Computed properties of Ba3P2O2Se6 (P-3m1)

Ba3P2O2Se6 was derived from Ba3P2O2S6 (P-3m1; itself a constructed crystal) by replacing S by Se.

VASP relaxed the cell in r2SCAN, with PBE PAW potentials (O, P, Se, Ba_sv_GW), a 520 eV cutoff, Gaussian smearing of 0.02 eV. That geometry also served for G0W0@PBEsol (VASP). A copy was also relaxed with PBEsol (VASP) and the machine-learned potential MACE-MPA-0.

Computing times, on virtual CPUs of a shared Intel Xeon server
Method | k-points | One run
r2SCAN (VASP) | 5×5×4 | 7.3 min on 2 CPUs
PBEsol (VASP) | 5×5×4 | 4.3 min on 2 CPUs
mBJ (VASP) | 5×5×4 | 8.7 min on 2 CPUs
r2SCAN-L (VASP) | 5×5×4 | 12 min on 1 CPU
HSE06 (VASP) | 3×3×2 | 3.9 min on 16 CPUs
G0W0@PBEsol (VASP) | 2×2×2 | 61 min on 16 CPUs
evGW0@r2SCAN (VASP) | 2×2×2 | 20 min on 16 CPUs
MACE-MPA-0 | n/a | under 1 s on 1 CPU
One run is the wall time to compute the 13-atom cell from scratch, at fixed geometry with those k-points, plus any analysis of its bands, orbitals and charges, which differs between methods.

The G0W0@PBEsol gap is rough, as its basis and k-mesh aren't fully converged. The formation energy's elemental references include orthorhombic P.

Method | Band gap (eV) | Formation energy (eV/atom) | Volume per atom (Å³) | Harmonic-mean electron mass (m_e)
r2SCAN | 1.42 | −1.720 | 28.10 | 0.414
G0W0@PBEsol | 2.42 | n/a | n/a | n/a
PBEsol | 0.78 | −1.524 | 26.74 | 0.349
MACE-MPA-0 | n/a | −1.536 | 28.59 | n/a

In r2SCAN the gap is direct; the valence edge is mainly Se p. The self-consistent evGW0@r2SCAN in the program VASP gives a band gap of 2.80 eV.

At 0 K, MACE-MPA-0 finds it unstable, with imaginary vibration at the zone centre (down to 32i cm⁻¹).

The crystal is trigonal, P-3m1 (No. 164), with a = 7.271 Å, c = 7.978 Å. Its sites are O 2d (1/3, 2/3, 0.009); P 2d (2/3, 1/3, 0.181); Se 6i (0.3485, 0.1742, 0.298); Ba 1a (0, 0, 0), 2d (1/3, 2/3, 0.336). P has 1 O at 1.51 and 3 Se at 2.21 Å.